Relaxed crystal structures

NdRhIr2B2 (Cmmm), relaxed in r2SCAN:
{"group": "Cmmm", "cell": {"a": 5.478, "b": 9.501, "c": 3.14}, "sites": [["Nd", "2a", 0, 0, 0], ["Rh", "2c", 0.5, 0, 0.5], ["Ir", "4f", 0.25, 0.25, 0.5], ["B", "4i", 0, 0.3326, 0]]}

RhIrGa2 (Fm-3m), relaxed in r2SCAN:
{"group": "Fm-3m", "cell": {"a": 6.032}, "sites": [["Ga", "8c", 0.25, 0.25, 0.25], ["Rh", "4a", 0, 0, 0], ["Ir", "4b", 0.5, 0.5, 0.5]]}

Rh2Ir2Be3 (I4/mmm), relaxed in r2SCAN:
{"group": "I4/mmm", "cell": {"a": 2.776, "c": 20.31}, "sites": [["Be", "2a", 0, 0, 0], ["Be", "4e", 0, 0, 0.1347], ["Ir", "4e", 0, 0, 0.4318], ["Rh", "4e", 0, 0, 0.2958]]}

MgRh2Ir2Be2 (I4/mmm), relaxed in r2SCAN:
{"group": "I4/mmm", "cell": {"a": 2.827, "c": 21.606}, "sites": [["Mg", "2a", 0, 0, 0], ["Be", "4e", 0, 0, 0.1421], ["Ir", "4e", 0, 0, 0.4168], ["Rh", "4e", 0, 0, 0.2921]]}
